Relaxed structures from a DFT study of a Si dangling bond (backed by two Si and one O) near the interface of SiO2 on Si(001)

They can include metastable forms and reference structures, such as a clean host or a free molecule. Learned potentials proposed many of the starting structures, and made any amorphous part.

A reaction's end (ClH6O86Si166, net moment 1 μB), relaxed in r2SCAN:
259
Lattice="12.1738 0 0 0 12.1738 0 -0.3008 0.1299 29.8115" pbc="T T T"
O 0.982 8.321 0.002
O 5.987 6.068 0.097
Si 9.372 11.233 0.135
O 3.827 1.382 0.212
Si 2.475 8.942 0.415
Si 2.278 0.917 0.548
O 10.432 10.071 0.49
Si 4.499 5.551 0.636
Si 11.742 7.669 0.63
Si 7.127 10.557 0.637
Si 5.305 1.92 0.695
Si 11.925 3.897 0.728
Si 7.476 6.613 0.667
Si 9.578 3.275 0.892
O 9.9 0.289 1.029
Si 2.337 10.975 1.685
Si 3.533 7.333 1.828
Si 6.127 0.076 1.922
Si 7.218 8.579 1.934
Si 10.926 9.416 1.933
Si 1.131 2.428 1.951
Si 8.43 4.96 2.027
Si 12.119 5.858 1.976
Si 4.835 3.733 2.065
Si 9.678 1.39 2.224
Si 4.189 11.555 3.145
Si 5.34 8.002 3.241
Si 0.53 10.411 3.166
Si 2.935 3.136 3.312
Si 1.778 6.633 3.256
Si 9.053 9.083 3.332
Si 7.818 0.684 3.432
Si 6.659 4.279 3.403
Si 10.264 5.548 3.379
Si 11.597 1.778 3.451
Si 1.14 8.542 4.54
Si 3.559 1.214 4.557
Si 6.008 6.171 4.637
Si 4.768 9.799 4.626
Si 10.89 3.675 4.689
Si 2.378 4.911 4.719
Si 8.456 10.956 4.665
Si -0.036 12.103 4.721
Si 7.217 2.477 4.783
Si 9.668 7.333 4.756
Si 1.793 0.603 6.012
Si 5.344 1.827 6.013
Si 0.534 4.3 6.04
Si 4.217 5.522 6.032
Si 11.537 7.965 6.014
Si 2.945 9.15 5.967
Si 6.61 10.362 6.006
Si 10.273 11.551 6.043
Si 9.077 3.066 6.072
Si 7.817 6.726 6.051
Si 9.68 1.223 7.392
Si 1.154 2.449 7.36
Si 4.787 3.668 7.371
Si 8.441 4.895 7.405
Si -0.059 6.129 7.383
Si 3.584 7.348 7.369
Si 7.223 8.55 7.398
Si 10.892 9.749 7.412
Si 2.371 10.96 7.373
Si 5.999 12.189 7.371
Si 7.833 0.632 8.728
Si 11.505 1.853 8.734
Si 2.967 3.072 8.729
Si 6.61 4.26 8.745
Si 10.283 5.516 8.737
Si 1.768 6.72 8.735
Si 0.544 10.389 8.749
Si 4.186 11.566 8.738
Si 5.409 7.928 8.753
Si 9.055 9.137 8.764
Si -0.063 0.049 10.106
Si 3.574 1.241 10.08
Si 7.241 2.452 10.107
Si 10.906 3.688 10.095
Si 2.383 4.893 10.099
Si 5.997 6.079 10.116
Si 9.649 7.296 10.124
Si 1.138 8.541 10.079
Si 4.807 9.756 10.098
Si 8.446 10.991 10.091
Si 5.398 1.841 11.44
Si 11.493 7.92 11.443
Si 2.973 9.123 11.416
Si 10.27 11.622 11.443
Si 1.759 0.657 11.468
Si 9.072 3.098 11.456
Si 0.576 4.275 11.458
Si 4.18 5.483 11.506
Si 7.824 6.66 11.488
Si 6.622 10.39 11.453
Si 10.848 9.762 12.748
Si 2.362 10.948 12.732
Si 9.69 1.293 12.808
Si 4.814 3.634 12.847
Si -0.027 6.097 12.801
Si 3.539 7.334 12.836
Si 7.194 8.528 12.761
Si 6.007 12.221 12.822
Si 1.197 2.485 12.875
Si 8.454 4.856 12.913
Si 0.536 10.309 14.046
Si 5.381 7.96 14.143
Si 8.997 9.181 14.082
Si 4.146 11.553 14.118
Si 7.839 0.756 14.151
Si 11.508 1.901 14.189
Si 10.366 5.505 14.182
Si 1.746 6.688 14.241
Si 3.05 3.015 14.281
Si 6.589 4.217 14.278
Si 9.726 7.405 15.423
Si 8.369 11.043 15.381
Si -0.047 12.145 15.356
Si 5.983 6.16 15.487
Si 1.06 8.542 15.539
Si 4.76 9.758 15.519
Si 3.59 1.105 15.616
Si 10.941 3.7 15.629
Si 2.504 4.891 15.609
Si 7.164 2.393 15.758
Si 7.948 6.61 16.646
Si 10.318 11.43 16.587
Si 6.418 10.916 16.708
Si 1.785 0.104 16.796
Si 2.828 9.35 16.81
Si 8.912 3.579 16.883
Si 0.686 4.314 16.944
Si 11.262 8.462 16.868
Si 5.53 1.042 16.984
Si 4.312 5.574 17.017
O 8.319 5.091 17.127
O 10.741 9.968 17.21
O 2.335 10.823 17.316
O 0.352 5.76 17.614
H 4.8 4.352 17.727
O 7.844 7.628 17.923
O 6.883 10.162 18.137
O 1.274 0.768 18.193
O 1.078 3.355 18.211
O 3.062 8.423 18.156
O 9.29 3.172 18.425
O 11.36 7.868 18.387
Cl 8.391 0.531 18.611
Si 4.137 7.303 18.653
H 7.925 11.491 18.713
Si 7.018 8.68 18.816
Si 11.714 6.374 18.866
O 5.524 8.097 18.969
Si 1.599 2.082 19.06
O 10.359 5.541 19.102
Si 4.636 1.33 19.217
O 3.213 2.162 19.274
Si 9.679 4.181 19.639
O 4.364 12.005 19.827
O 3.705 6.724 20.131
O 5.673 2.106 20.201
O 0.473 6.384 20.167
O 7.822 8.887 20.198
O 0.781 1.959 20.454
O 10.768 3.415 20.517
O 8.374 4.602 20.467
H 2.147 11.012 20.576
O 6.072 5.776 20.794
H 2.415 8.04 21.123
Si 3.472 11.39 21.061
O 10.59 0.879 21.228
Si 11.546 2.2 21.213
O 8.647 11.195 21.206
O 8.045 1.597 21.283
Si 4.684 6.362 21.392
Si 7.243 4.951 21.542
Si 6.538 2.072 21.57
Si 8.104 9.715 21.566
Si 9.104 0.47 21.748
Si 0.566 6.964 21.669
O 4.204 10.096 21.699
O 1.743 8.059 21.811
O 6.622 3.582 22.149
O 11.336 7.659 22.05
O 3.341 0.346 22.217
O 5.015 7.694 22.231
O 3.994 5.224 22.304
O 6.711 9.777 22.364
O 9.212 9.037 22.501
O 0.792 5.685 22.634
Si 5.211 9.248 22.621
O 5.846 1.094 22.667
O 11.816 2.682 22.734
O 7.78 5.862 22.769
Si 4.318 1.136 23.228
O 3.862 2.679 23.185
O 9.973 4.58 23.193
Si 10.406 8.244 23.219
O 9.031 0.472 23.363
Si 3.87 4.231 23.579
Si 11.013 3.531 23.855
Si 8.963 5.66 23.857
O 9.751 7.046 24.101
Si 1.082 5.328 24.176
O 11.298 9.159 24.221
O 4.957 9.428 24.219
O 2.458 4.519 24.298
O 11.333 0.257 24.474
Si 9.881 0.941 24.639
O 4.253 0.449 24.699
O 10.112 2.536 24.749
O -0.095 4.361 24.745
O 5.046 4.51 24.666
O 1.157 6.696 25.016
O 1.72 11.976 24.992
O 4.807 7.046 25.139
O 8.399 5.112 25.26
Si 5.434 8.499 25.465
O 7.063 8.494 25.599
Si 0.242 12.156 25.625
Si 11.187 9.38 25.834
Si 3.107 12.272 25.787
Si 4.952 5.608 25.854
O 9.132 0.477 25.968
O 9.593 9.421 26.086
O -0.242 10.751 26.31
Si 1.13 7.386 26.475
O 2.268 8.537 26.512
O 0.331 1.319 26.578
O 11.871 8.136 26.634
Si 8.079 9.266 26.61
Si 7.761 5.067 26.737
O 6.288 5.73 26.742
O 2.927 1.395 26.751
O 3.687 5.236 26.767
O 7.473 10.759 26.796
O 3.345 11.007 26.759
O 4.831 8.957 26.9
O 7.477 3.543 27.18
Si 8.294 12.092 27.204
Si 3.34 9.477 27.273
Si 1.571 1.928 27.47
O 1.756 3.549 27.622
O 1.395 6.208 27.576
O 7.271 1.024 27.769
Si 2.484 5.006 27.809
O 8.74 5.874 27.751
O 8.176 8.473 28.015
Si 7.294 2.51 28.402
O 9.325 11.705 28.384
Si 8.747 7.152 28.783
O 1.279 1.207 28.894
O 3.037 9.374 28.86
H -0.151 4.265 29.13
O 5.901 2.616 29.238
H 6.054 10.473 29.196
O 8.573 2.782 29.347
O 3.164 5.162 29.274
O 10.277 7.421 29.317

A reaction's end (ClH6O86Si166, net moment 1 μB), relaxed in r2SCAN:
259
Lattice="12.1738 0 0 0 12.1738 0 -0.3008 0.1299 29.8115" pbc="T T T"
O 0.981 8.322 0
O 5.985 6.068 0.095
Si 9.371 11.235 0.135
O 3.826 1.382 0.213
Si 2.474 8.943 0.414
Si 2.277 0.916 0.546
O 10.431 10.073 0.489
Si 4.497 5.552 0.634
Si 11.742 7.669 0.628
Si 7.126 10.559 0.636
Si 5.303 1.92 0.697
Si 11.923 3.898 0.726
Si 7.474 6.614 0.664
Si 9.577 3.276 0.892
O 9.9 0.29 1.03
Si 2.335 10.976 1.685
Si 3.532 7.334 1.827
Si 6.126 0.077 1.922
Si 1.129 2.428 1.949
Si 7.216 8.58 1.932
Si 10.925 9.416 1.932
Si 8.428 4.961 2.026
Si 12.117 5.859 1.973
Si 4.833 3.735 2.065
Si 9.676 1.391 2.224
Si 4.187 11.556 3.144
Si 5.339 8.004 3.24
Si 0.528 10.411 3.165
Si 2.932 3.137 3.311
Si 1.776 6.634 3.255
Si 9.052 9.085 3.331
Si 7.816 0.685 3.432
Si 11.596 1.78 3.45
Si 6.657 4.281 3.402
Si 10.262 5.55 3.377
Si 1.138 8.543 4.539
Si 3.556 1.216 4.556
Si 6.006 6.173 4.636
Si 4.765 9.8 4.625
Si 10.888 3.676 4.688
Si 2.376 4.913 4.717
Si 8.454 10.957 4.665
Si -0.038 12.105 4.72
Si 7.214 2.479 4.782
Si 9.666 7.335 4.754
Si 1.791 0.605 6.011
Si 5.341 1.829 6.012
Si 0.532 4.302 6.039
Si 4.214 5.524 6.03
Si 11.534 7.966 6.013
Si 2.943 9.151 5.966
Si 6.607 10.364 6.006
Si 10.271 11.552 6.042
Si 9.075 3.068 6.07
Si 7.814 6.728 6.05
Si 9.677 1.225 7.39
Si 1.151 2.45 7.359
Si 4.784 3.67 7.371
Si 8.438 4.897 7.404
Si -0.062 6.131 7.382
Si 3.581 7.349 7.368
Si 7.22 8.553 7.397
Si 10.889 9.751 7.411
Si 2.368 10.961 7.372
Si 5.996 12.191 7.37
Si 7.831 0.634 8.727
Si 11.502 1.855 8.733
Si 2.964 3.074 8.728
Si 6.607 4.263 8.745
Si 10.28 5.518 8.736
Si 1.765 6.722 8.734
Si 0.541 10.39 8.748
Si 4.183 11.569 8.737
Si 5.405 7.93 8.751
Si 9.053 9.14 8.763
Si -0.067 0.051 10.104
Si 3.57 1.243 10.079
Si 7.239 2.455 10.105
Si 10.903 3.691 10.095
Si 2.379 4.895 10.098
Si 5.994 6.082 10.116
Si 9.647 7.298 10.123
Si 1.135 8.542 10.078
Si 4.803 9.758 10.096
Si 8.444 10.993 10.091
Si 5.397 1.843 11.437
Si 11.489 7.922 11.443
Si 2.969 9.125 11.416
Si 10.268 11.623 11.443
Si 1.754 0.658 11.465
Si 9.07 3.1 11.456
Si 0.573 4.278 11.458
Si 4.176 5.487 11.505
Si 7.821 6.665 11.488
Si 6.618 10.392 11.451
Si 10.845 9.763 12.75
Si 2.357 10.95 12.729
Si 9.687 1.294 12.808
Si 4.811 3.636 12.842
Si -0.028 6.101 12.802
Si 3.537 7.337 12.838
Si 7.189 8.531 12.761
Si 6.002 12.222 12.818
Si 1.193 2.486 12.873
Si 8.453 4.86 12.912
Si 0.535 10.308 14.048
Si 7.837 0.749 14.147
Si 5.377 7.968 14.146
Si 8.992 9.187 14.082
Si 4.141 11.555 14.112
Si 11.507 1.9 14.191
Si 10.363 5.513 14.183
Si 1.743 6.693 14.243
Si 3.049 3.013 14.275
Si 6.584 4.224 14.274
Si 9.72 7.412 15.424
Si 8.366 11.044 15.389
Si -0.048 12.143 15.359
Si 5.982 6.165 15.489
Si 1.06 8.547 15.548
Si 4.765 9.773 15.517
Si 3.59 1.107 15.611
Si 10.946 3.706 15.628
Si 2.509 4.89 15.6
Si 7.152 2.389 15.744
Si 10.312 11.438 16.593
Si 7.945 6.614 16.653
Si 6.426 10.916 16.73
Si 1.788 0.105 16.795
Si 8.899 3.588 16.846
Si 2.837 9.355 16.811
Si 0.696 4.318 16.94
Si 11.254 8.473 16.87
Si 5.527 1.037 16.983
Si 4.31 5.571 17.016
O 8.318 5.09 17.135
O 10.741 9.978 17.222
O 2.338 10.826 17.32
O 0.377 5.773 17.599
H 4.802 4.346 17.718
O 7.848 7.619 17.936
O 6.836 10.129 18.125
O 1.273 0.777 18.188
O 1.073 3.364 18.216
O 3.076 8.426 18.157
O 9.239 3.144 18.421
O 11.343 7.858 18.384
Cl 8.344 0.381 18.621
H 8.806 1.627 18.63
Si 4.139 7.295 18.658
Si 11.713 6.365 18.844
Si 7.014 8.679 18.819
O 10.368 5.497 19.037
O 5.533 8.057 18.994
Si 1.602 2.088 19.057
Si 4.634 1.33 19.212
O 3.214 2.169 19.272
Si 9.672 4.177 19.631
O 4.355 12.009 19.825
O 3.692 6.709 20.131
O 5.674 2.108 20.194
O 0.441 6.357 20.164
O 7.82 8.881 20.202
O 0.782 1.962 20.453
O 10.752 3.387 20.492
O 8.379 4.619 20.458
H 2.138 11.021 20.578
O 6.068 5.765 20.797
H 2.409 8.025 21.099
Si 3.467 11.39 21.059
O 10.593 0.869 21.223
O 8.05 1.58 21.245
Si 11.546 2.19 21.21
O 8.669 11.177 21.256
Si 4.679 6.355 21.39
Si 7.244 4.95 21.542
Si 6.546 2.062 21.558
Si 8.098 9.702 21.57
Si 0.555 6.961 21.656
O 4.194 10.092 21.693
Si 9.107 0.464 21.753
O 1.715 8.077 21.764
O 6.646 3.569 22.141
O 11.324 7.642 22.051
O 3.347 0.345 22.218
O 5.003 7.688 22.229
O 3.996 5.215 22.304
O 6.7 9.774 22.362
O 9.187 8.999 22.513
O 0.814 5.691 22.625
Si 5.201 9.244 22.616
O 5.855 1.088 22.66
O 11.809 2.686 22.727
O 7.782 5.859 22.77
Si 4.329 1.131 23.226
O 3.874 2.675 23.19
O 9.967 4.571 23.189
Si 10.397 8.229 23.222
O 9.026 0.526 23.366
Si 3.877 4.227 23.582
Si 11.018 3.537 23.856
Si 8.961 5.651 23.861
O 9.758 7.029 24.115
Si 1.095 5.335 24.168
O 11.293 9.152 24.215
O 4.947 9.425 24.214
O 2.464 4.516 24.299
O 11.329 0.257 24.471
Si 9.885 0.958 24.648
O 4.26 0.444 24.697
O -0.088 4.375 24.733
O 5.053 4.511 24.666
O 10.136 2.548 24.774
O 1.17 6.702 25.008
O 1.721 11.978 24.984
O 4.805 7.045 25.142
O 8.394 5.098 25.259
Si 5.431 8.501 25.461
O 7.059 8.498 25.594
Si 0.243 12.153 25.618
Si 11.186 9.376 25.826
Si 3.108 12.272 25.782
Si 4.954 5.608 25.855
O 9.131 0.484 25.971
O 9.593 9.42 26.083
O -0.239 10.747 26.3
Si 1.133 7.386 26.47
O 2.269 8.538 26.513
O 0.333 1.314 26.574
O 11.872 8.133 26.627
Si 8.078 9.266 26.606
O 2.928 1.396 26.743
Si 7.76 5.064 26.739
O 6.29 5.732 26.744
O 3.69 5.229 26.767
O 7.475 10.76 26.793
O 3.341 11.009 26.758
O 4.832 8.962 26.898
O 7.472 3.541 27.183
Si 8.293 12.093 27.205
Si 3.341 9.479 27.273
Si 1.572 1.926 27.466
O 1.755 3.547 27.621
O 1.395 6.205 27.569
O 8.742 5.872 27.749
O 7.268 1.022 27.772
Si 2.484 5.004 27.807
O 8.174 8.47 28.009
Si 7.292 2.508 28.405
O 9.325 11.706 28.384
Si 8.746 7.152 28.78
O 1.281 1.204 28.89
O 3.038 9.377 28.86
H -0.152 4.266 29.128
O 5.899 2.616 29.241
H 6.053 10.476 29.194
O 8.572 2.781 29.348
O 3.16 5.163 29.273
O 10.276 7.422 29.314

A reaction's end (ClH6O86Si166, net moment 1 μB), relaxed in r2SCAN:
259
Lattice="12.1738 0 0 0 12.1738 0 -0.3008 0.1299 29.8115" pbc="T T T"
O 5.978 6.069 0.095
Si 9.363 11.245 0.116
O 3.811 1.386 0.205
Si 2.465 8.948 0.407
Si 2.263 0.92 0.542
O 10.422 10.084 0.474
Si 4.489 5.553 0.636
Si 11.735 7.675 0.628
Si 7.117 10.564 0.629
Si 5.287 1.921 0.698
Si 11.911 3.904 0.723
Si 7.463 6.617 0.673
Si 9.563 3.282 0.887
O 9.887 0.303 1.008
Si 2.325 10.979 1.68
Si 3.523 7.339 1.821
Si 6.115 0.079 1.92
Si 1.118 2.432 1.944
Si 7.206 8.588 1.93
Si 10.914 9.427 1.921
Si 8.417 4.962 2.03
Si 12.107 5.863 1.973
Si 4.822 3.736 2.066
Si 9.665 1.394 2.214
Si 4.176 11.557 3.141
Si 5.329 8.008 3.237
Si 0.517 10.415 3.161
Si 2.92 3.139 3.31
Si 1.767 6.638 3.252
Si 9.044 9.091 3.326
Si 7.808 0.687 3.428
Si 11.584 1.782 3.445
Si 6.646 4.282 3.404
Si 10.253 5.552 3.378
Si 1.127 8.546 4.537
Si 3.546 1.217 4.555
Si 5.996 6.177 4.636
Si 4.755 9.802 4.625
Si 10.879 3.678 4.688
Si 2.366 4.916 4.717
Si 8.444 10.96 4.663
Si -0.048 12.108 4.718
Si 7.206 2.479 4.782
Si 9.657 7.34 4.752
Si 1.781 0.608 6.011
Si 5.332 1.829 6.011
Si 0.523 4.306 6.041
Si 4.204 5.527 6.03
Si 11.525 7.97 6.013
Si 2.932 9.154 5.966
Si 6.597 10.366 6.005
Si 10.262 11.555 6.042
Si 9.066 3.071 6.072
Si 7.805 6.732 6.051
Si 9.669 1.227 7.391
Si 1.143 2.454 7.36
Si 4.775 3.671 7.366
Si 8.43 4.901 7.405
Si -0.071 6.135 7.384
Si 3.57 7.352 7.367
Si 7.208 8.555 7.398
Si 10.879 9.754 7.413
Si 2.358 10.964 7.371
Si 5.986 12.192 7.369
Si 7.821 0.636 8.727
Si 11.493 1.857 8.736
Si 2.957 3.077 8.729
Si 6.597 4.265 8.742
Si 10.272 5.521 8.742
Si 1.756 6.726 8.738
Si 4.172 11.571 8.738
Si 5.392 7.934 8.754
Si 9.042 9.142 8.766
Si 0.532 10.394 8.75
Si -0.075 0.054 10.109
Si 3.56 1.246 10.082
Si 7.229 2.456 10.105
Si 10.895 3.691 10.099
Si 2.373 4.899 10.102
Si 5.983 6.082 10.115
Si 9.637 7.302 10.128
Si 1.125 8.548 10.083
Si 4.788 9.761 10.104
Si 8.433 10.994 10.092
Si 5.386 1.849 11.437
Si 11.481 7.927 11.445
Si 2.955 9.133 11.428
Si 10.258 11.627 11.441
Si 1.746 0.664 11.471
Si 9.058 3.1 11.456
Si 0.566 4.281 11.459
Si 4.172 5.49 11.51
Si 7.807 6.664 11.485
Si 6.606 10.395 11.452
Si 2.348 10.962 12.744
Si 5.989 0.056 12.819
Si 9.677 1.293 12.809
Si 4.806 3.637 12.848
Si -0.037 6.103 12.799
Si 3.535 7.344 12.841
Si 7.168 8.527 12.756
Si 10.832 9.772 12.758
Si 1.187 2.49 12.881
Si 8.439 4.861 12.91
Si 8.984 9.169 14.083
Si 0.511 10.322 14.069
Si 4.141 11.558 14.127
Si 7.817 0.768 14.152
Si 11.486 1.93 14.194
Si 10.351 5.51 14.174
Si 1.74 6.687 14.236
Si 5.368 7.977 14.161
Si 3.046 3.014 14.289
Si 6.576 4.228 14.283
Si 9.716 7.394 15.427
Si 8.274 11.022 15.357
Si -0.036 12.196 15.375
Si 5.975 6.171 15.494
Si 1.069 8.541 15.535
Si 4.76 9.783 15.544
Si 3.589 1.104 15.632
Si 10.918 3.723 15.636
Si 2.504 4.894 15.608
Si 7.16 2.401 15.765
Si 10.317 11.241 16.352
Si 7.935 6.617 16.657
Si 1.786 0.108 16.83
Si 2.827 9.354 16.82
Si 6.398 10.94 16.78
Si 8.891 3.592 16.901
Si 0.676 4.325 16.925
Si 11.284 8.422 16.853
Si 5.537 1.062 17.005
Si 4.308 5.577 17.024
O 8.292 5.099 17.16
O 10.763 9.941 17.206
O 2.304 10.816 17.341
O 0.389 5.775 17.613
H 4.801 4.357 17.736
O 7.846 7.654 17.918
O 1.238 0.758 18.227
O 1.019 3.348 18.199
O 3.065 8.429 18.169
O 6.869 10.181 18.174
Cl 9.473 0.205 18.333
O 9.259 3.179 18.45
O 11.39 7.874 18.39
Si 4.142 7.307 18.661
Si 7.019 8.701 18.82
Si 11.737 6.377 18.859
O 5.533 8.088 18.984
Si 1.569 2.099 19.054
O 10.375 5.547 19.056
Si 4.601 1.363 19.203
H 10.318 0.379 19.336
O 3.177 2.192 19.252
Si 9.674 4.216 19.626
O 4.334 12.037 19.812
O 3.706 6.728 20.141
O 5.604 2.166 20.197
O 0.471 6.368 20.176
O 7.83 8.863 20.209
O 0.763 1.988 20.462
O 10.761 3.462 20.528
O 8.396 4.67 20.469
H 2.14 11.013 20.579
O 6.061 5.743 20.811
O 10.559 0.898 21.094
O 7.98 1.489 21.081
H 2.417 8.015 21.125
Si 3.465 11.404 21.053
Si 11.527 2.238 21.206
O 8.721 11.167 21.207
Si 4.689 6.37 21.4
Si 6.528 2.055 21.517
Si 7.255 4.95 21.551
Si 8.116 9.703 21.56
Si 9.078 0.479 21.696
Si 0.564 6.954 21.674
O 4.213 10.118 21.689
O 1.741 8.051 21.81
O 6.714 3.537 22.137
O 11.334 7.649 22.057
O 3.333 0.367 22.202
O 5.045 7.714 22.212
O 3.993 5.25 22.329
O 6.72 9.822 22.349
O 9.196 9.011 22.517
O 5.852 1.082 22.633
O 0.791 5.671 22.635
Si 5.225 9.269 22.607
O 11.738 2.629 22.754
O 7.765 5.86 22.791
Si 4.326 1.143 23.21
O 3.894 2.693 23.169
O 9.947 4.559 23.217
Si 10.402 8.229 23.227
O 9.035 0.637 23.293
Si 3.876 4.239 23.588
Si 10.991 3.524 23.888
Si 8.947 5.654 23.877
O 9.757 7.028 24.112
Si 1.084 5.32 24.177
O 11.289 9.154 24.223
O 4.965 9.437 24.204
O 2.456 4.503 24.3
O 11.288 0.243 24.473
Si 9.857 0.967 24.639
O 4.242 0.452 24.677
O -0.09 4.348 24.74
O 5.048 4.515 24.677
O 10.121 2.547 24.831
O 1.148 6.688 25.016
O 1.695 11.99 24.961
O 4.8 7.052 25.129
O 8.382 5.113 25.278
Si 5.428 8.505 25.454
O 7.057 8.492 25.592
Si 0.222 12.157 25.612
Si 11.175 9.378 25.835
Si 3.086 12.275 25.76
O 9.048 0.445 25.906
Si 4.944 5.621 25.86
O 9.581 9.428 26.085
O -0.247 10.75 26.302
Si 1.119 7.382 26.475
O 2.259 8.53 26.503
O 0.315 1.319 26.563
O 11.86 8.133 26.631
Si 8.067 9.259 26.613
O 2.909 1.396 26.725
O 3.317 11.005 26.725
Si 7.741 5.069 26.755
O 3.671 5.249 26.761
O 6.276 5.748 26.754
O 7.445 10.744 26.81
O 4.819 8.969 26.885
O 7.443 3.545 27.18
Si 8.261 12.087 27.193
Si 3.325 9.481 27.26
Si 1.558 1.927 27.459
O 1.748 3.548 27.61
O 1.379 6.204 27.576
O 7.251 1.027 27.76
Si 2.473 5.006 27.809
O 8.728 5.863 27.767
O 8.167 8.46 28.01
Si 7.273 2.51 28.404
O 9.315 11.72 28.359
Si 8.738 7.148 28.794
O 3.022 9.387 28.846
O 1.27 1.204 28.88
H -0.163 4.271 29.125
O 5.881 2.614 29.238
H 6.038 10.479 29.191
O 8.556 2.788 29.34
O 3.157 5.16 29.27
O 10.27 7.423 29.312
O 0.672 8.454 29.803
